Relaxed structures from a DFT study of SiBrCH3 adsorbed on Si-terminated Mo3Si(110)

They can include metastable forms and reference structures, such as a clean host or a free molecule. Learned potentials proposed many of the starting structures, and made any amorphous part.

A slab (BrCH3Mo48Si25), relaxed in rev-vdW-DF2 with the first 32 atoms held:
78
Lattice="11.9807 0 0 -3.9936 11.2955 0 0 0 25" pbc="T T F"
Si 5.99 0 6
Si 9.984 1.412 6
Si 1.997 2.824 6
Si 5.99 4.236 6
Si -1.997 5.648 6
Si 1.997 7.06 6
Si 5.99 8.472 6
Si -1.997 9.884 6
Mo 0.499 0.706 6.865
Mo 3.494 0.706 6.865
Mo -0.499 3.53 6.865
Mo 8.486 3.53 6.865
Mo 4.493 6.354 6.865
Mo 7.488 6.354 6.865
Mo 0.499 9.178 6.865
Mo 3.494 9.178 6.865
Mo 7.987 0.706 7.729
Mo 5.99 2.118 7.729
Mo 3.994 3.53 7.729
Mo 1.997 4.942 7.729
Mo 0 6.354 7.729
Mo -1.997 7.766 7.729
Mo 7.987 9.178 7.729
Mo 5.99 10.589 7.729
Mo 1.498 2.118 8.594
Mo 10.483 2.118 8.594
Mo 6.489 4.942 8.594
Mo 9.485 4.942 8.594
Mo 2.496 7.766 8.594
Mo 5.491 7.766 8.594
Mo -1.498 10.589 8.594
Mo 1.498 10.589 8.594
Si 0.007 0.015 9.439
Si 3.989 1.395 9.437
Si 7.982 2.816 9.445
Si -0.005 4.217 9.442
Si 3.998 5.657 9.434
Si 7.981 7.047 9.428
Si 0.005 8.479 9.431
Si 3.975 9.88 9.442
Mo 9.413 0.636 10.315
Mo 5.446 3.445 10.294
Mo 2.575 3.591 10.321
Mo 1.435 6.264 10.318
Mo -1.438 6.432 10.318
Mo -2.559 9.089 10.318
Mo 6.549 9.266 10.312
Mo 6.524 0.796 10.374
Mo 5.999 6.363 11.143
Mo 1.98 9.145 11.145
Mo -0.014 10.573 11.142
Mo 1.991 0.695 11.166
Mo 0.005 2.12 11.165
Mo 9.984 3.526 11.167
Mo 7.989 4.939 11.158
Mo 3.993 7.762 11.152
Mo 0.46 4.865 12.108
Mo 3.543 5.024 12.084
Mo 8.44 7.695 12.096
Mo -0.453 7.825 12.107
Mo 4.455 10.502 12.079
Mo 7.531 10.641 12.114
Mo 4.424 2.028 12.192
Mo 7.585 2.277 12.195
Si 5.903 4.199 12.642
Si 9.952 1.323 12.684
Si 2.055 2.882 12.711
Si -1.947 5.708 12.687
Si 1.951 6.988 12.691
Si 6.035 8.529 12.683
Si -2.039 9.816 12.689
Si 2.051 11.239 12.714
Si 5.285 1.457 14.411
Br 7.398 2.402 15.007
H 3.841 0.054 15.814
C 4.722 0.678 16.029
H 5.505 0.056 16.483
H 4.431 1.465 16.741

A slab (BrCH3Mo48Si25), relaxed in rev-vdW-DF2 with the first 32 atoms held:
78
Lattice="11.9807 0 0 -3.9936 11.2955 0 0 0 25" pbc="T T F"
Si 5.99 0 6
Si 9.984 1.412 6
Si 1.997 2.824 6
Si 5.99 4.236 6
Si -1.997 5.648 6
Si 1.997 7.06 6
Si 5.99 8.472 6
Si -1.997 9.884 6
Mo 0.499 0.706 6.865
Mo 3.494 0.706 6.865
Mo -0.499 3.53 6.865
Mo 8.486 3.53 6.865
Mo 4.493 6.354 6.865
Mo 7.488 6.354 6.865
Mo 0.499 9.178 6.865
Mo 3.494 9.178 6.865
Mo 7.987 0.706 7.729
Mo 5.99 2.118 7.729
Mo 3.994 3.53 7.729
Mo 1.997 4.942 7.729
Mo 0 6.354 7.729
Mo -1.997 7.766 7.729
Mo 7.987 9.178 7.729
Mo 5.99 10.589 7.729
Mo 1.498 2.118 8.594
Mo 10.483 2.118 8.594
Mo 6.489 4.942 8.594
Mo 9.485 4.942 8.594
Mo 2.496 7.766 8.594
Mo 5.491 7.766 8.594
Mo -1.498 10.589 8.594
Mo 1.498 10.589 8.594
Si 0.006 0.019 9.44
Si 3.997 1.408 9.429
Si 7.985 2.834 9.445
Si -0.005 4.221 9.44
Si 4.007 5.652 9.435
Si 7.986 7.05 9.428
Si 0.008 8.482 9.43
Si 3.982 9.878 9.438
Mo 9.404 0.641 10.322
Mo 6.541 0.8 10.327
Mo 2.567 3.595 10.318
Mo 1.438 6.261 10.32
Mo -1.437 6.437 10.318
Mo -2.557 9.094 10.317
Mo 6.551 9.269 10.313
Mo 5.447 3.437 10.354
Mo 6.003 6.388 11.13
Mo 1.989 9.168 11.147
Mo 1.997 0.707 11.162
Mo 0.004 2.122 11.161
Mo 9.987 3.533 11.169
Mo 8.003 4.952 11.158
Mo 3.991 7.771 11.152
Mo -0.004 10.586 11.151
Mo 0.459 4.873 12.119
Mo 3.535 5.038 12.061
Mo 8.443 7.705 12.104
Mo -0.451 7.832 12.101
Mo 4.43 10.511 12.094
Mo 7.529 10.648 12.111
Mo 4.41 1.957 12.196
Mo 7.571 2.22 12.194
Si 6.037 0.028 12.681
Si 9.953 1.333 12.684
Si 2.045 2.89 12.704
Si 5.97 4.307 12.675
Si -1.944 5.714 12.692
Si 1.949 7.001 12.691
Si 6.033 8.543 12.684
Si -2.042 9.82 12.686
Si 5.16 2.86 14.359
Br 7.423 2.297 15.01
H 3.472 3.973 15.77
C 4.452 3.516 15.977
H 5.117 4.261 16.431
H 4.311 2.683 16.683

A slab (BrCH3Mo48Si25), relaxed in rev-vdW-DF2 with the first 32 atoms held:
78
Lattice="11.9807 0 0 -3.9936 11.2955 0 0 0 25" pbc="T T F"
Si 5.99 0 6
Si 9.984 1.412 6
Si 1.997 2.824 6
Si 5.99 4.236 6
Si -1.997 5.648 6
Si 1.997 7.06 6
Si 5.99 8.472 6
Si -1.997 9.884 6
Mo 0.499 0.706 6.865
Mo 3.494 0.706 6.865
Mo -0.499 3.53 6.865
Mo 8.486 3.53 6.865
Mo 4.493 6.354 6.865
Mo 7.488 6.354 6.865
Mo 0.499 9.178 6.865
Mo 3.494 9.178 6.865
Mo 7.987 0.706 7.729
Mo 5.99 2.118 7.729
Mo 3.994 3.53 7.729
Mo 1.997 4.942 7.729
Mo 0 6.354 7.729
Mo -1.997 7.766 7.729
Mo 7.987 9.178 7.729
Mo 5.99 10.589 7.729
Mo 1.498 2.118 8.594
Mo 10.483 2.118 8.594
Mo 6.489 4.942 8.594
Mo 9.485 4.942 8.594
Mo 2.496 7.766 8.594
Mo 5.491 7.766 8.594
Mo -1.498 10.589 8.594
Mo 1.498 10.589 8.594
Si 0.005 0.017 9.434
Si 3.993 1.404 9.44
Si 7.989 2.824 9.438
Si -0.009 4.226 9.43
Si 4.003 5.655 9.435
Si 7.978 7.043 9.433
Si -0.003 8.469 9.445
Si 3.981 9.867 9.435
Mo 9.413 0.626 10.303
Mo 6.553 0.782 10.326
Mo 5.457 3.444 10.345
Mo 2.553 3.616 10.314
Mo 1.441 6.266 10.312
Mo -2.563 9.107 10.306
Mo 6.55 9.267 10.311
Mo -1.461 6.418 10.37
Mo 9.982 3.502 11.121
Mo 5.989 6.382 11.132
Mo 1.996 0.702 11.156
Mo 0.007 2.117 11.152
Mo 7.979 4.927 11.159
Mo 3.983 7.764 11.154
Mo 1.992 9.175 11.159
Mo -0.001 10.585 11.159
Mo 4.423 2.018 12.083
Mo 0.458 4.871 12.096
Mo 3.511 5.012 12.106
Mo 8.447 7.724 12.073
Mo -0.44 7.857 12.085
Mo 4.448 10.518 12.087
Mo 7.536 10.647 12.108
Mo 7.572 2.201 12.159
Si 6.046 0.07 12.696
Si 9.968 1.321 12.656
Si 2.041 2.884 12.687
Si 5.86 4.19 12.708
Si 1.942 6.997 12.693
Si 6.028 8.543 12.676
Si -2.041 9.822 12.691
Si -1.909 5.679 12.793
Si 7.996 4.979 13.757
Br 8.177 2.866 14.894
H 7.433 7.111 14.925
C 7.488 6.055 15.229
H 6.512 5.744 15.627
H 8.252 5.954 16.014

A slab (BrCH3Mo48Si25), relaxed in rev-vdW-DF2 with the first 32 atoms held:
78
Lattice="11.9807 0 0 -3.9936 11.2955 0 0 0 25" pbc="T T F"
Si 5.99 0 6
Si 9.984 1.412 6
Si 1.997 2.824 6
Si 5.99 4.236 6
Si -1.997 5.648 6
Si 1.997 7.06 6
Si 5.99 8.472 6
Si -1.997 9.884 6
Mo 0.499 0.706 6.865
Mo 3.494 0.706 6.865
Mo -0.499 3.53 6.865
Mo 8.486 3.53 6.865
Mo 4.493 6.354 6.865
Mo 7.488 6.354 6.865
Mo 0.499 9.178 6.865
Mo 3.494 9.178 6.865
Mo 7.987 0.706 7.729
Mo 5.99 2.118 7.729
Mo 3.994 3.53 7.729
Mo 1.997 4.942 7.729
Mo 0 6.354 7.729
Mo -1.997 7.766 7.729
Mo 7.987 9.178 7.729
Mo 5.99 10.589 7.729
Mo 1.498 2.118 8.594
Mo 10.483 2.118 8.594
Mo 6.489 4.942 8.594
Mo 9.485 4.942 8.594
Mo 2.496 7.766 8.594
Mo 5.491 7.766 8.594
Mo -1.498 10.589 8.594
Mo 1.498 10.589 8.594
Si 3.986 1.401 9.435
Si 8.001 2.837 9.434
Si -0.01 4.234 9.433
Si 3.996 5.654 9.426
Si 7.984 7.042 9.436
Si 0.002 8.479 9.447
Si 3.981 9.878 9.436
Si 0.021 0.03 9.464
Mo 9.445 0.617 10.341
Mo 6.555 0.795 10.316
Mo 5.445 3.439 10.318
Mo 2.555 3.615 10.341
Mo 1.421 6.294 10.324
Mo -1.434 6.439 10.317
Mo -2.553 9.105 10.322
Mo 6.527 9.236 10.269
Mo -0.006 2.165 11.15
Mo 0.016 10.595 11.138
Mo 2.028 0.713 11.181
Mo 9.97 3.548 11.154
Mo 7.982 4.942 11.163
Mo 5.974 6.335 11.151
Mo 3.983 7.76 11.153
Mo 2.004 9.186 11.159
Mo 8.408 7.677 12.037
Mo 4.48 2.061 12.108
Mo 7.541 2.181 12.118
Mo 0.437 4.901 12.097
Mo 3.564 5.043 12.091
Mo -0.4 7.892 12.142
Mo 4.443 10.503 12.091
Mo 7.52 10.596 12.105
Si 6.043 0.064 12.692
Si 9.946 1.342 12.723
Si 2.075 2.944 12.722
Si 5.951 4.166 12.698
Si -1.944 5.744 12.694
Si 1.953 6.997 12.701
Si 6.021 8.508 12.666
Si -2.054 9.842 12.729
Si 0.602 1.063 13.452
Br -0.853 9.046 14.71
C 0.804 1.262 15.321
H 1.851 1.067 15.597
H 0.535 2.279 15.636
H 0.156 0.534 15.829

A slab (BrCH3Mo48Si25), relaxed in rev-vdW-DF2 with the first 32 atoms held:
78
Lattice="11.9807 0 0 -3.9936 11.2955 0 0 0 25" pbc="T T F"
Si 5.99 0 6
Si 9.984 1.412 6
Si 1.997 2.824 6
Si 5.99 4.236 6
Si -1.997 5.648 6
Si 1.997 7.06 6
Si 5.99 8.472 6
Si -1.997 9.884 6
Mo 0.499 0.706 6.865
Mo 3.494 0.706 6.865
Mo -0.499 3.53 6.865
Mo 8.486 3.53 6.865
Mo 4.493 6.354 6.865
Mo 7.488 6.354 6.865
Mo 0.499 9.178 6.865
Mo 3.494 9.178 6.865
Mo 7.987 0.706 7.729
Mo 5.99 2.118 7.729
Mo 3.994 3.53 7.729
Mo 1.997 4.942 7.729
Mo 0 6.354 7.729
Mo -1.997 7.766 7.729
Mo 7.987 9.178 7.729
Mo 5.99 10.589 7.729
Mo 1.498 2.118 8.594
Mo 10.483 2.118 8.594
Mo 6.489 4.942 8.594
Mo 9.485 4.942 8.594
Mo 2.496 7.766 8.594
Mo 5.491 7.766 8.594
Mo -1.498 10.589 8.594
Mo 1.498 10.589 8.594
Si 0.007 0.013 9.434
Si 3.981 1.403 9.441
Si 7.99 2.834 9.432
Si -0.002 4.229 9.434
Si 4.005 5.659 9.438
Si 7.985 7.043 9.445
Si 0 8.472 9.442
Si 3.983 9.869 9.434
Mo 9.42 0.614 10.318
Mo 6.548 0.791 10.319
Mo 5.429 3.445 10.319
Mo 2.534 3.62 10.319
Mo 1.453 6.274 10.3
Mo -2.563 9.096 10.313
Mo 6.55 9.262 10.317
Mo -1.432 6.4 10.359
Mo 9.971 3.509 11.124
Mo 1.995 0.709 11.164
Mo -0.009 2.109 11.152
Mo 7.978 4.924 11.158
Mo 5.994 6.357 11.162
Mo 3.994 7.772 11.162
Mo 2.003 9.182 11.16
Mo 0.002 10.598 11.158
Mo -0.414 7.88 12.05
Mo 4.44 2.062 12.112
Mo 7.534 2.181 12.11
Mo 3.546 5.019 12.087
Mo 8.443 7.718 12.107
Mo 4.452 10.534 12.108
Mo 7.529 10.657 12.109
Mo 0.412 4.805 12.169
Si 6.035 0.071 12.687
Si 9.946 1.369 12.694
Si 2.034 2.895 12.704
Si 5.941 4.175 12.689
Si 1.932 6.966 12.683
Si 6.038 8.537 12.689
Si -2.04 9.821 12.688
Si 9.96 5.698 12.751
Si -0.41 5.013 14.483
H -0.069 7.282 15.443
Br 10.776 3.163 15.584
C -0.228 6.279 15.863
H 0.647 6.014 16.477
H -1.116 6.286 16.511
